Relaxed point defects in Zn2SiO4 (Pbca)

Each is one defect in a periodic cell, named by the atoms that it adds and removes. Nearby atoms may have rearranged, and its site needn't be the most stable one. Unless it was free, the lattice is the bulk crystal's, which may come from another functional.

Al in place of one Si atom (AlO128Si31Zn64, charge -1), relaxed in r2SCAN:
224
Lattice="0 10.9045 -9.6774 0 -10.9045 -9.6774 -12.2164 0 -9.6774" pbc="T T T"
O -11.621 -0.146 -26.789
Zn -11.272 -0.707 -24.965
O -9.619 -1.499 -24.37
O -11.743 3.929 -24.397
O -11.303 1.059 -23.967
O -8.702 1.465 -24.013
Zn -7.051 0.687 -23.409
Si -11.374 -4.091 -23.037
Si -10 1.345 -23.033
Zn -9.496 -1.747 -22.399
Zn -11.874 3.715 -22.402
O -11.183 -2.739 -22.114
O -10.193 2.681 -22.097
O -11.623 -5.303 -21.967
O -9.753 0.126 -21.965
O -3.657 0.147 -21.972
O -11.629 5.523 -21.941
O -6.705 0.148 -21.576
O -8.127 -2.738 -21.422
O -7.151 2.719 -21.434
Zn -8.843 3.743 -21.166
Zn -6.444 -1.734 -21.144
Si -8.325 -4.09 -20.496
Si -6.954 1.369 -20.511
Zn -11.281 6.169 -20.194
Zn -11.266 -4.762 -20.13
Zn -10.108 0.7 -20.14
Zn -4.001 0.695 -20.14
O -7.019 -4.376 -19.567
O -8.253 1.078 -19.573
O -2.152 1.092 -19.571
O -11.762 -9.418 -19.533
O -9.622 -3.968 -19.517
O -11.762 1.482 -19.534
O -5.651 1.49 -19.535
O -9.611 6.92 -19.532
O -8.686 -6.955 -19.186
O -11.292 -6.546 -19.153
O -6.573 -1.486 -19.174
O -8.701 3.966 -19.179
O -10.079 -1.077 -19.139
O -3.973 -1.074 -19.133
O -11.303 4.381 -19.122
O -5.198 4.371 -19.136
Zn -7.051 -6.149 -18.562
Zn -8.229 -0.698 -18.572
Zn -2.122 -0.686 -18.573
Zn -7.054 4.766 -18.58
Si -9.992 -6.837 -18.212
Si -11.379 -1.367 -18.2
Si -5.273 -1.361 -18.197
Si -10.001 4.094 -18.2
Si -3.896 4.091 -18.199
Si -11.379 9.547 -18.187
Zn -11.88 -9.175 -17.56
Zn -3.392 -3.716 -17.562
Zn -11.874 1.731 -17.563
Zn -5.77 1.737 -17.566
Zn -9.496 7.184 -17.58
Zn -9.518 -3.739 -17.514
O -10.186 -8.197 -17.303
O -11.193 -2.723 -17.289
O -5.077 -2.712 -17.272
O -10.193 2.737 -17.275
O -4.087 2.735 -17.279
O -11.177 8.191 -17.268
O -9.736 -5.632 -17.145
O -3.643 -5.6 -17.13
O -11.619 -0.152 -17.127
O -5.517 -0.143 -17.129
O -9.743 5.304 -17.124
O -3.654 5.306 -17.13
O -6.697 -5.604 -16.733
O -8.564 -0.141 -16.742
O -2.466 -0.149 -16.736
O -6.699 5.303 -16.743
O -7.133 -8.177 -16.597
O -8.126 -2.702 -16.601
O -2.022 -2.719 -16.588
O -7.139 2.736 -16.593
O -1.039 2.724 -16.607
O -8.127 8.185 -16.597
Zn -8.823 -9.165 -16.301
Zn -6.453 -3.718 -16.304
Zn -0.336 -3.72 -16.315
Zn -8.825 1.736 -16.308
Zn -2.715 1.738 -16.304
Zn -6.445 7.184 -16.308
Si -6.94 -6.826 -15.666
Si -8.324 -1.357 -15.667
Si -2.217 -1.365 -15.668
Si -6.941 4.089 -15.672
Si -0.833 4.08 -15.678
Si -8.32 9.536 -15.671
Zn -10.105 -6.106 -15.277
Zn -3.987 -6.146 -15.296
Zn -11.283 -0.71 -15.285
Zn -5.168 -0.687 -15.296
Zn -10.093 4.757 -15.296
Zn -3.974 4.757 -15.288
O -5.629 -6.947 -14.697
O -8.233 -6.571 -14.726
O -2.135 -6.532 -14.735
O -9.616 -1.452 -14.683
O -3.52 -1.485 -14.693
O -7.016 -1.075 -14.736
O -0.916 -1.084 -14.731
O -11.75 3.972 -14.697
O -5.638 3.966 -14.698
O -2.139 4.345 -14.739
O -8.24 4.374 -14.731
O -7.015 9.817 -14.736
O -9.996 -4.34 -14.43
O -5.201 -9.826 -14.297
O -3.953 -4.369 -14.3
O -6.552 -3.969 -14.339
O -0.456 -3.967 -14.339
O -11.303 1.086 -14.292
O -5.199 1.084 -14.291
O -8.696 1.502 -14.338
O -2.595 1.475 -14.336
O -10.07 6.529 -14.292
O -3.976 6.523 -14.294
O -6.578 6.939 -14.338
Zn -8.243 -4.729 -13.77
Zn -2.107 -4.757 -13.738
Zn -7.057 0.691 -13.73
Zn -0.941 0.695 -13.731
Zn -8.219 6.144 -13.725
Zn -2.094 6.149 -13.732
Si -3.9 -9.539 -13.36
Al -11.372 -4.063 -13.385
Si -5.257 -4.089 -13.363
Si -9.998 1.375 -13.362
Si -3.894 1.364 -13.357
Si -5.274 6.813 -13.363
Zn -5.783 -7.183 -12.728
Zn -9.537 -1.731 -12.689
Zn -3.389 -1.734 -12.723
Zn -11.882 3.721 -12.725
Zn -5.766 3.717 -12.727
Zn -3.386 9.166 -12.732
O -4.096 -8.187 -12.434
O -5.067 -2.737 -12.436
O -10.198 2.735 -12.446
O -4.083 2.718 -12.435
O -5.08 8.169 -12.443
O -5.493 -5.307 -12.295
O -11.157 -2.683 -12.307
O -3.649 0.147 -12.288
O -9.734 0.177 -12.285
O -5.533 5.6 -12.292
O -8.526 -5.296 -11.916
O -2.457 -5.306 -11.908
O -0.597 0.138 -11.9
O -6.691 0.15 -11.901
O -8.574 5.603 -11.893
O -2.498 5.625 -11.897
O -2.018 -2.739 -11.759
O -7.139 2.716 -11.758
O -1.048 2.692 -11.769
O -1.038 -8.173 -11.749
O -8.116 -2.723 -11.746
O -2.044 8.201 -11.717
Zn -2.726 -7.184 -11.47
Zn -6.446 -1.734 -11.472
Zn -0.336 -1.738 -11.465
Zn -8.823 3.716 -11.473
Zn -2.698 3.737 -11.483
Zn -0.33 9.177 -11.454
Si -0.849 -9.532 -10.83
Si -8.313 -4.084 -10.839
Si -2.21 -4.093 -10.836
Si -6.945 1.364 -10.833
Si -0.847 1.356 -10.833
Si -2.227 6.833 -10.823
Zn -5.166 -4.76 -10.462
Zn -10.106 0.693 -10.455
Zn -3.993 0.694 -10.455
Zn -5.169 6.139 -10.461
O -7.01 -4.367 -9.894
O -0.907 -4.38 -9.904
O -3.512 -3.97 -9.862
O -8.246 1.079 -9.897
O -2.145 1.072 -9.891
O -5.643 1.488 -9.857
O -0.929 6.548 -9.884
O -3.535 6.942 -9.845
O -2.597 -6.935 -9.501
O -6.57 -1.481 -9.498
O -0.464 -1.484 -9.502
O -3.968 -1.084 -9.461
O -2.587 3.968 -9.501
O -5.194 4.37 -9.455
O -0.469 9.436 -9.474
O -10.076 -1.07 -9.441
Zn -0.929 -6.163 -8.909
Zn -8.222 -0.693 -8.893
Zn -2.115 -0.7 -8.89
Zn -0.93 4.777 -8.914
Si -5.269 -1.365 -8.523
Si -3.887 4.09 -8.524
Zn -3.388 -3.719 -7.889
Zn -5.766 1.735 -7.888
O -5.077 -2.72 -7.603
O -4.083 2.737 -7.601
O -5.515 -0.149 -7.455
O -0.595 -5.619 -7.084
O -8.563 -0.149 -7.057
O -2.478 -0.13 -7.069
O -0.593 5.306 -7.065
O -2.028 -2.68 -6.97
O -1.027 2.735 -6.914
Zn -0.351 -3.723 -6.618
Zn -2.714 1.743 -6.625
Si -2.22 -1.357 -6.01
Si -0.834 4.091 -5.997
Zn -5.164 -0.693 -5.623
O -0.925 -1.049 -5.076
O -3.516 -1.486 -5.024
O -0.56 -3.914 -4.724
O -2.598 1.497 -4.655
Zn -0.945 0.696 -4.054
O -0.612 0.162 -2.221

Ga in place of one Si atom (GaO64Si15Zn32, charge -1), relaxed in r2SCAN:
112
Lattice="-6.1082 0 -9.6774 -6.1082 0 9.6774 -6.1082 10.9045 0" pbc="T T T"
Si -11.391 9.543 -8.503
Zn -9.51 7.183 -7.9
O -11.193 8.183 -7.593
O -9.743 5.305 -7.446
O -11.62 10.752 -7.424
O -7.138 2.719 -6.927
Zn -8.826 1.746 -6.624
Si -6.936 4.081 -6.012
Zn -10.083 4.747 -5.616
Zn -11.271 10.19 -5.598
O -8.238 4.339 -5.067
O -5.63 3.944 -5.048
O -9.611 9.393 -5.038
O -13.127 9.823 -5.043
O -8.697 1.494 -4.659
O -12.665 6.939 -4.665
O -5.198 1.063 -4.617
O -10.078 6.508 -4.62
Zn -7.054 0.695 -4.046
Zn -8.211 6.131 -4.046
Si -3.892 1.338 -3.683
Si -9.995 1.386 -3.675
Si -11.373 6.805 -3.686
Zn -5.777 3.684 -3.062
Zn -9.473 9.142 -3.071
Zn -11.892 3.73 -3.047
O -10.196 2.753 -2.777
O -11.167 8.162 -2.769
O -4.092 2.671 -2.744
O -3.647 0.114 -2.625
O -9.725 0.199 -2.587
O -5.536 5.479 -2.559
O -11.629 5.603 -2.607
O -6.692 0.123 -2.222
O -8.603 5.632 -2.208
O -7.171 2.666 -2.112
O -14.213 8.178 -2.06
O -8.138 8.197 -2.031
Zn -8.803 3.74 -1.818
Zn -12.532 9.153 -1.788
Zn -6.446 9.198 -1.756
Si -6.96 1.34 -1.159
Si -14.424 6.813 -1.164
Si -8.331 6.835 -1.126
Zn -10.112 0.702 -0.754
Zn -4 0.693 -0.8
Zn -11.262 6.152 -0.775
Zn -5.17 6.185 -0.839
O -8.247 1.055 -0.206
O -2.159 1.093 -0.21
O -11.772 1.489 -0.171
O -5.651 1.485 -0.192
O -13.121 6.515 -0.228
O -7.029 6.549 -0.192
O -15.715 6.916 -0.175
O -9.629 6.943 -0.14
O -8.677 3.941 0.154
O -2.605 3.967 0.162
O -11.287 4.353 0.189
O -5.201 4.383 0.24
O -12.675 9.422 0.179
O -6.593 9.446 0.216
O -16.2 9.831 0.236
O -10.081 9.833 0.215
Zn -13.151 4.727 0.742
Zn -7.043 4.774 0.775
Zn -14.34 10.178 0.796
Zn -8.245 10.219 0.802
Si -9.984 4.064 1.123
Si -3.896 4.098 1.154
Si -11.376 9.538 1.156
Zn -11.873 1.72 1.806
Zn -5.757 1.729 1.776
Zn -9.518 7.158 1.87
O -10.183 2.705 2.036
O -4.081 2.739 2.075
O -11.191 8.184 2.072
O -9.726 5.26 2.198
O -11.613 10.754 2.229
O -12.808 5.275 2.571
O -6.713 5.3 2.624
O -14.691 10.786 2.613
O -8.581 10.762 2.638
O -14.244 8.253 2.656
O -7.12 2.725 2.751
O -8.128 8.206 2.765
Zn -8.815 1.755 3.046
Zn -12.593 7.173 3.002
Zn -6.456 7.181 3.047
Si -6.935 4.073 3.685
Si -8.329 9.544 3.707
Si -14.425 9.552 3.656
Zn -10.083 4.759 4.054
Zn -11.268 10.201 4.068
O -8.227 4.31 4.638
O -13.13 9.856 4.593
O -5.628 3.954 4.655
O -9.619 9.441 4.7
O -9.95 6.566 4.818
O -12.848 7.033 4.902
O -8.705 1.473 5.016
O -5.188 1.079 5.072
Zn -7.046 0.696 5.615
Zn -8.232 6.163 5.577
Ga -11.366 6.852 5.938
Zn -9.515 9.199 6.701
O -11.125 8.242 7.134
O -8.559 5.615 7.423
O -6.729 0.176 7.457
O -7.154 2.749 7.621
Zn -8.864 3.747 7.859
Si -6.968 1.386 8.529

Ga in place of one Si atom (GaO64Si15Zn32, charge +1, atomic moments summing to 1.8 μB), relaxed in r2SCAN:
112
Lattice="-6.1082 0 -9.6774 -6.1082 0 9.6774 -6.1082 10.9045 0" pbc="T T T"
Si -11.392 9.552 -8.484
Zn -9.528 7.174 -7.897
O -11.193 8.186 -7.581
O -9.736 5.297 -7.447
O -11.62 10.761 -7.406
O -7.137 2.727 -6.906
Zn -8.825 1.73 -6.635
Si -6.938 4.089 -6.005
Zn -10.104 4.734 -5.627
Zn -11.286 10.187 -5.58
O -8.235 4.382 -5.058
O -5.636 4.004 -5.021
O -9.614 9.392 -5.028
O -13.145 9.811 -5.028
O -8.702 1.495 -4.664
O -12.68 6.924 -4.661
O -5.196 1.077 -4.618
O -10.094 6.515 -4.64
Zn -7.056 0.695 -4.051
Zn -8.249 6.153 -4.083
Si -3.887 1.348 -3.688
Si -9.997 1.385 -3.677
Si -11.377 6.811 -3.685
Zn -11.884 3.728 -3.035
Zn -5.775 3.665 -3.047
Zn -9.489 9.161 -3.05
O -10.195 2.75 -2.781
O -4.079 2.702 -2.77
O -11.171 8.167 -2.774
O -3.639 0.135 -2.621
O -9.727 0.199 -2.587
O -5.516 5.493 -2.568
O -11.623 5.605 -2.61
O -6.692 0.133 -2.225
O -8.551 5.617 -2.244
O -7.165 2.679 -2.109
O -14.216 8.171 -2.076
O -8.116 8.186 -2.074
Zn -8.814 3.734 -1.816
Zn -12.536 9.163 -1.799
Zn -6.464 9.226 -1.717
Si -6.953 1.344 -1.157
Si -14.423 6.819 -1.162
Si -8.317 6.831 -1.165
Zn -10.109 0.711 -0.751
Zn -3.99 0.7 -0.792
Zn -11.268 6.154 -0.778
Zn -5.161 6.197 -0.804
O -8.244 1.061 -0.206
O -2.151 1.095 -0.196
O -11.763 1.498 -0.159
O -5.642 1.496 -0.195
O -13.124 6.512 -0.227
O -7.012 6.53 -0.23
O -15.716 6.928 -0.178
O -9.614 6.942 -0.182
O -8.681 3.947 0.153
O -2.597 3.962 0.164
O -11.289 4.361 0.194
O -5.189 4.395 0.223
O -12.679 9.415 0.173
O -6.6 9.443 0.24
O -10.077 9.832 0.213
O -16.2 9.84 0.252
Zn -13.146 4.719 0.741
Zn -7.038 4.75 0.769
Zn -14.335 10.181 0.786
Zn -8.25 10.23 0.822
Si -9.984 4.075 1.125
Si -11.377 9.535 1.146
Si -3.888 4.091 1.151
Zn -11.868 1.726 1.815
Zn -5.754 1.72 1.772
Zn -9.497 7.17 1.804
O -10.187 2.737 2.073
O -4.083 2.738 2.077
O -11.183 8.174 2.057
O -9.73 5.284 2.194
O -11.625 10.743 2.226
O -12.8 5.285 2.582
O -6.706 5.292 2.613
O -14.654 10.778 2.621
O -7.123 2.72 2.745
O -14.254 8.232 2.662
O -8.616 10.736 2.661
O -8.138 8.174 2.781
Zn -12.605 7.173 2.925
Zn -8.813 1.744 3.034
Zn -6.452 7.173 3.043
Si -6.93 4.065 3.672
Si -14.442 9.53 3.655
Si -8.339 9.513 3.719
Zn -10.074 4.696 4.013
Zn -11.251 10.216 4.052
O -8.239 4.322 4.619
O -13.122 9.806 4.595
O -5.64 3.946 4.661
O -9.648 9.356 4.702
O -9.97 6.499 4.893
O -12.868 7.11 4.885
O -8.69 1.465 5.01
O -5.193 1.058 5.07
Zn -7.042 0.691 5.626
Zn -8.203 6.127 5.597
Ga -11.395 6.923 5.963
Zn -9.508 9.215 6.721
O -11.141 8.263 7.158
O -8.589 5.618 7.424
O -6.722 0.182 7.464
O -7.145 2.744 7.621
Zn -8.839 3.734 7.871
Si -6.96 1.39 8.543

Ga in place of one Si atom (GaO64Si15Zn32, atomic moments summing to 0.9 μB), loosely relaxed in r2SCAN:
112
Lattice="-6.1082 0 -9.6774 -6.1082 0 9.6774 -6.1082 10.9045 0" pbc="T T T"
Si -11.399 9.553 -8.494
Zn -9.518 7.188 -7.884
O -11.198 8.189 -7.588
O -9.741 5.308 -7.446
O -11.629 10.762 -7.415
O -7.14 2.721 -6.912
Zn -8.831 1.74 -6.626
Si -6.948 4.088 -6.01
Zn -10.108 4.732 -5.629
Zn -11.281 10.195 -5.591
O -8.25 4.356 -5.07
O -5.644 3.99 -5.029
O -9.615 9.399 -5.036
O -13.143 9.814 -5.036
O -8.703 1.489 -4.658
O -12.679 6.929 -4.659
O -5.202 1.077 -4.617
O -10.095 6.518 -4.648
Zn -8.248 6.142 -4.091
Zn -7.059 0.69 -4.048
Si -3.893 1.349 -3.686
Si -10 1.385 -3.675
Si -11.374 6.812 -3.689
Zn -5.79 3.67 -3.055
Zn -9.479 9.158 -3.068
Zn -11.891 3.73 -3.037
O -4.094 2.693 -2.756
O -10.198 2.751 -2.777
O -11.167 8.167 -2.776
O -3.646 0.129 -2.625
O -9.741 0.195 -2.587
O -5.505 5.48 -2.553
O -11.609 5.605 -2.613
O -6.696 0.132 -2.223
O -8.555 5.62 -2.243
O -7.173 2.677 -2.108
O -14.21 8.176 -2.071
O -8.121 8.191 -2.071
Zn -8.816 3.737 -1.814
Zn -12.531 9.163 -1.794
Zn -6.464 9.232 -1.73
Si -6.962 1.344 -1.155
Si -14.409 6.823 -1.158
Si -8.309 6.832 -1.167
Zn -10.116 0.71 -0.75
Zn -4.003 0.697 -0.798
Zn -11.251 6.158 -0.783
Zn -5.143 6.223 -0.823
O -8.252 1.062 -0.206
O -2.163 1.103 -0.203
O -11.773 1.5 -0.163
O -5.653 1.495 -0.193
O -13.103 6.522 -0.229
O -7.003 6.542 -0.235
O -15.697 6.929 -0.165
O -9.601 6.939 -0.176
O -8.677 3.959 0.156
O -2.595 3.973 0.167
O -11.282 4.364 0.188
O -5.186 4.404 0.221
O -12.681 9.424 0.174
O -6.61 9.448 0.235
O -16.21 9.837 0.241
O -10.084 9.833 0.21
Zn -13.141 4.731 0.741
Zn -7.029 4.767 0.761
Zn -14.345 10.18 0.793
Zn -8.258 10.24 0.816
Si -9.983 4.08 1.127
Si -11.381 9.541 1.149
Si -3.889 4.104 1.151
Zn -11.869 1.731 1.81
Zn -5.759 1.73 1.775
Zn -9.501 7.175 1.808
O -10.186 2.736 2.061
O -4.086 2.747 2.076
O -11.185 8.179 2.057
O -9.737 5.287 2.199
O -11.622 10.753 2.225
O -12.804 5.282 2.578
O -6.711 5.302 2.612
O -14.683 10.785 2.615
O -7.127 2.73 2.746
O -14.244 8.248 2.665
O -8.617 10.744 2.659
O -8.141 8.181 2.783
Zn -8.815 1.75 3.039
Zn -12.596 7.178 2.963
Zn -6.454 7.181 3.049
Si -6.94 4.077 3.673
Si -8.345 9.522 3.719
Si -14.429 9.551 3.659
Zn -10.087 4.725 4.028
Zn -11.266 10.222 4.059
O -8.244 4.333 4.619
O -13.127 9.842 4.6
O -5.649 3.956 4.661
O -9.649 9.377 4.704
O -9.971 6.512 4.907
O -12.859 7.063 4.894
O -8.703 1.484 5.013
O -5.193 1.078 5.068
Zn -7.05 0.701 5.618
Zn -8.212 6.142 5.599
Ga -11.413 6.906 5.971
Zn -9.52 9.205 6.722
O -11.135 8.238 7.188
O -8.561 5.62 7.433
O -6.73 0.191 7.461
O -7.157 2.756 7.623
Zn -8.862 3.745 7.872
Si -6.97 1.398 8.538

Cu in place of one Si atom (CuO64Si15Zn32, charge -3), relaxed in r2SCAN:
112
Lattice="-6.1082 0 -9.6774 -6.1082 0 9.6774 -6.1082 10.9045 0" pbc="T T T"
Si -11.415 9.535 -8.501
Zn -9.546 7.166 -7.919
O -11.218 8.178 -7.591
O -9.691 5.288 -7.414
O -11.634 10.749 -7.424
O -7.11 2.726 -6.924
Zn -8.818 1.786 -6.599
Si -6.846 4.061 -5.979
Zn -11.27 10.205 -5.604
Zn -9.91 4.916 -5.494
O -5.527 3.82 -5.059
O -9.624 9.401 -5.059
O -8.091 4.366 -4.975
O -13.111 9.866 -5.032
O -5.197 1.057 -4.592
O -8.691 1.508 -4.64
O -10.141 6.601 -4.607
O -12.755 6.96 -4.637
Zn -7.05 0.717 -4.009
Si -3.884 1.307 -3.669
Si -9.997 1.363 -3.67
Zn -7.52 5.977 -3.695
Si -11.432 6.805 -3.687
Zn -11.869 3.735 -3.086
Zn -9.509 9.035 -3.136
Zn -5.697 3.654 -2.999
O -10.194 2.72 -2.752
O -4.059 2.616 -2.681
O -5.846 5.458 -2.67
O -11.233 8.152 -2.745
O -9.748 0.146 -2.607
O -3.64 0.057 -2.649
O -11.694 5.599 -2.604
O -6.692 0.084 -2.208
O -8.72 5.668 -2.154
O -7.182 2.595 -2.142
O -14.257 8.162 -2.012
Zn -8.765 3.751 -1.856
O -8.274 8.24 -1.904
Zn -12.576 9.118 -1.762
Zn -6.58 9.21 -1.775
Si -6.974 1.299 -1.151
Si -14.466 6.769 -1.162
Zn -5.258 6.458 -1.149
Si -8.436 6.851 -1.034
Zn -10.122 0.65 -0.77
Zn -4.014 0.654 -0.828
Zn -11.262 6.133 -0.778
O -8.262 1.002 -0.209
O -2.175 1.086 -0.243
O -11.782 1.459 -0.191
O -5.662 1.459 -0.195
O -13.15 6.463 -0.245
O -7.063 6.578 -0.199
O -15.759 6.836 -0.181
O -9.697 6.909 -0.013
O -8.603 3.889 0.118
O -2.553 3.966 0.191
O -11.251 4.31 0.182
O -5.16 4.356 0.226
O -12.675 9.4 0.197
O -6.615 9.474 0.224
O -10.094 9.832 0.231
O -16.214 9.809 0.251
Zn -6.969 4.826 0.717
Zn -13.102 4.728 0.794
Zn -14.354 10.117 0.815
Zn -8.271 10.197 0.812
Si -9.919 3.998 1.074
Si -3.874 4.11 1.156
Si -11.379 9.522 1.178
Zn -11.868 1.711 1.782
Zn -5.72 1.743 1.769
O -10.136 2.611 1.947
O -4.046 2.727 2.054
O -11.228 8.193 2.12
O -9.627 5.127 2.183
O -11.609 10.761 2.228
Zn -9.621 7.067 2.31
O -12.719 5.27 2.618
O -6.686 5.31 2.61
O -14.269 8.293 2.579
O -14.735 10.795 2.598
O -8.542 10.822 2.632
O -8.101 8.283 2.748
O -7.064 2.72 2.796
Zn -8.765 1.76 3.035
Zn -12.628 7.179 3.13
Zn -6.479 7.186 3.079
Si -14.441 9.552 3.635
Si -6.86 4.097 3.695
Si -8.302 9.605 3.704
Zn -10.018 4.653 4.05
Zn -11.295 10.146 4.069
O -9.879 6.575 4.361
O -13.163 9.96 4.547
O -5.522 3.999 4.629
O -8.144 4.306 4.672
O -9.593 9.522 4.688
O -8.719 1.505 5.015
O -12.914 7.33 4.952
O -5.18 1.088 5.06
Zn -8.382 6.242 5.536
Zn -7.04 0.752 5.584
Cu -10.979 7.249 5.753
Zn -9.632 9.092 6.717
O -6.749 0.186 7.42
O -8.616 5.602 7.385
O -11.199 8.198 7.435
O -7.137 2.746 7.603
Zn -8.83 3.744 7.897
Si -6.977 1.378 8.509

Cu in place of one Si atom (CuO64Si15Zn32, charge -1, atomic moments summing to 1.9 μB), relaxed in r2SCAN:
112
Lattice="-6.1082 0 -9.6774 -6.1082 0 9.6774 -6.1082 10.9045 0" pbc="T T T"
Si -11.398 9.554 -8.485
Zn -9.501 7.178 -7.876
O -11.191 8.183 -7.591
O -9.731 5.298 -7.435
O -11.628 10.759 -7.401
O -7.149 2.708 -6.917
Zn -8.844 1.744 -6.623
Si -6.927 4.072 -6.011
Zn -10.062 4.766 -5.598
Zn -11.292 10.182 -5.579
O -5.617 3.909 -5.057
O -8.211 4.363 -5.05
O -9.622 9.396 -5.03
O -13.149 9.821 -5.023
O -8.717 1.491 -4.654
O -12.661 6.916 -4.677
O -5.208 1.063 -4.612
O -10.048 6.522 -4.606
Zn -7.066 0.707 -4.047
Zn -8.149 6.162 -4.034
Si -3.901 1.347 -3.687
Si -10.014 1.37 -3.672
Si -11.366 6.798 -3.695
Zn -11.896 3.718 -3.063
Zn -5.765 3.71 -3.071
Zn -9.5 9.151 -3.06
O -10.203 2.733 -2.764
O -4.091 2.688 -2.753
O -11.185 8.157 -2.774
O -3.649 0.129 -2.623
O -9.765 0.172 -2.588
O -5.581 5.51 -2.552
O -11.615 5.588 -2.624
O -6.695 0.13 -2.226
O -8.59 5.638 -2.212
O -7.161 2.674 -2.131
O -14.233 8.173 -2.073
O -8.156 8.207 -2.036
Zn -8.799 3.742 -1.84
Zn -12.56 9.154 -1.809
Zn -6.489 9.219 -1.717
Si -6.961 1.35 -1.169
Si -14.41 6.807 -1.17
Si -8.332 6.844 -1.13
Zn -5.17 6.379 -0.883
Zn -10.119 0.711 -0.754
Zn -4.005 0.706 -0.799
Zn -11.238 6.141 -0.8
O -13.09 6.503 -0.262
O -8.253 1.061 -0.222
O -2.168 1.102 -0.202
O -11.782 1.491 -0.165
O -5.658 1.498 -0.197
O -7.031 6.58 -0.191
O -15.667 6.909 -0.144
O -9.628 6.947 -0.144
O -8.647 3.935 0.134
O -2.579 3.977 0.162
O -11.262 4.339 0.166
O -5.167 4.432 0.199
O -12.686 9.417 0.168
O -10.089 9.846 0.209
O -6.616 9.464 0.257
O -16.211 9.846 0.251
Zn -13.119 4.728 0.733
Zn -7.003 4.786 0.729
Zn -14.342 10.184 0.786
Zn -8.266 10.24 0.832
Si -9.957 4.049 1.098
Si -3.886 4.117 1.136
Si -11.385 9.538 1.144
Zn -11.871 1.726 1.811
Zn -5.75 1.73 1.771
Zn -9.516 7.147 1.869
O -10.164 2.692 2.015
O -4.078 2.742 2.044
O -11.185 8.184 2.053
O -9.704 5.244 2.171
O -11.631 10.748 2.222
O -12.784 5.261 2.569
O -6.702 5.287 2.599
O -14.686 10.761 2.611
O -14.231 8.219 2.706
O -8.628 10.745 2.673
O -7.115 2.71 2.754
O -8.144 8.191 2.799
Zn -8.806 1.733 3.037
Zn -12.55 7.159 3.002
Zn -6.462 7.169 3.032
Si -6.922 4.069 3.669
Si -14.428 9.54 3.67
Si -8.357 9.527 3.742
Zn -10.08 4.7 4.01
Zn -11.28 10.197 4.058
O -5.613 3.956 4.641
O -8.217 4.308 4.62
O -13.138 9.853 4.613
O -9.975 6.52 4.713
O -9.651 9.411 4.737
O -12.774 7.045 4.898
O -8.715 1.477 5.009
O -5.204 1.076 5.068
Zn -8.259 6.157 5.54
Zn -7.06 0.699 5.619
Cu -11.271 6.881 5.96
Zn -9.609 9.156 6.752
O -8.575 5.625 7.4
O -11.143 8.156 7.391
O -6.741 0.18 7.463
O -7.161 2.746 7.614
Zn -8.864 3.757 7.867
Si -6.977 1.391 8.536

Cu in place of one Si atom (CuO64Si15Zn32, charge +1), loosely relaxed in r2SCAN:
112
Lattice="-6.1082 0 -9.6774 -6.1082 0 9.6774 -6.1082 10.9045 0" pbc="T T T"
Si -11.431 9.579 -8.499
Zn -9.643 7.156 -7.882
O -11.243 8.207 -7.605
O -9.755 5.284 -7.46
O -11.665 10.751 -7.379
O -7.204 2.762 -6.973
Zn -8.894 1.752 -6.638
Si -6.91 4.126 -6.072
Zn -10.058 4.801 -5.608
Zn -11.352 10.138 -5.556
O -5.603 3.868 -5.135
O -8.148 4.507 -5.081
O -9.647 9.37 -5.048
O -13.239 9.803 -4.955
O -8.742 1.535 -4.658
O -12.61 6.932 -4.683
O -5.237 1.034 -4.604
O -9.997 6.528 -4.549
Zn -7.108 0.705 -4.034
Zn -8.147 6.147 -3.956
O -6.046 6.373 -3.847
Si -3.911 1.337 -3.707
Si -10.032 1.416 -3.664
Si -11.342 6.82 -3.667
Zn -5.811 3.602 -3.195
Zn -11.934 3.748 -3.067
Zn -9.505 9.19 -3.071
O -4.096 2.722 -2.825
O -10.233 2.789 -2.782
O -5.673 5.533 -2.751
O -11.162 8.179 -2.754
O -3.657 0.153 -2.609
O -11.647 5.624 -2.587
O -9.737 0.286 -2.52
Zn -15.628 9.33 -2.42
O -6.734 0.135 -2.208
O -8.597 5.62 -2.159
O -7.172 2.687 -2.146
O -8.161 8.168 -2.107
O -14.16 8.192 -1.952
Zn -8.824 3.73 -1.811
Zn -12.474 9.195 -1.77
Zn -6.558 9.25 -1.711
Si -6.963 1.374 -1.166
Si -14.384 6.802 -1.1
Si -8.343 6.858 -1.112
Zn -5.185 6.493 -1.044
Zn -3.987 0.745 -0.785
Zn -11.196 6.096 -0.769
Zn -10.125 0.872 -0.679
O -6.982 6.618 -0.252
O -8.245 1.1 -0.193
O -5.656 1.52 -0.209
O -15.711 6.949 -0.175
O -2.171 1.117 -0.148
O -11.818 1.527 -0.125
O -13.097 6.495 -0.092
O -9.611 6.96 -0.096
O -8.597 3.924 0.144
O -2.583 3.993 0.118
O -11.209 4.295 0.147
O -5.138 4.488 0.086
O -12.69 9.404 0.211
O -16.244 9.888 0.217
O -10.082 9.887 0.207
O -6.655 9.493 0.252
Zn -13.059 4.421 0.709
Zn -6.955 4.822 0.689
Zn -14.355 10.228 0.759
Zn -8.287 10.255 0.927
Si -9.909 3.994 1.104
Si -3.902 4.129 1.079
Si -11.361 9.587 1.151
Zn -5.782 1.76 1.755
Zn -11.881 1.713 1.869
Zn -12.794 7.121 1.928
O -10.136 2.614 1.978
O -4.099 2.752 1.982
Zn -9.556 7.091 1.989
O -11.194 8.205 2.033
O -9.703 5.181 2.183
O -11.634 10.783 2.231
O -12.744 5.278 2.489
O -6.707 5.28 2.581
O -14.623 10.675 2.617
O -7.126 2.7 2.781
O -14.283 8.073 2.755
O -8.161 8.194 2.811
O -8.783 10.698 2.792
Zn -8.781 1.664 3.023
Zn -6.49 7.161 3.023
Si -6.919 4.07 3.667
Si -14.431 9.442 3.674
Si -8.432 9.457 3.817
Zn -10.069 4.696 4.032
Zn -11.31 10.229 4.049
O -9.808 6.574 4.493
O -5.602 3.977 4.637
O -8.204 4.325 4.646
O -13.134 9.682 4.653
O -9.77 9.212 4.838
O -8.719 1.418 4.989
O -5.22 1.034 5.1
Cu -10.798 7.626 5.546
Zn -7.086 0.625 5.624
Zn -8.192 6.145 5.555
O -11.151 8.288 7.272
O -8.532 5.658 7.428
O -6.766 0.204 7.481
O -7.172 2.769 7.644
Zn -8.878 3.761 7.827
Si -7.001 1.408 8.561
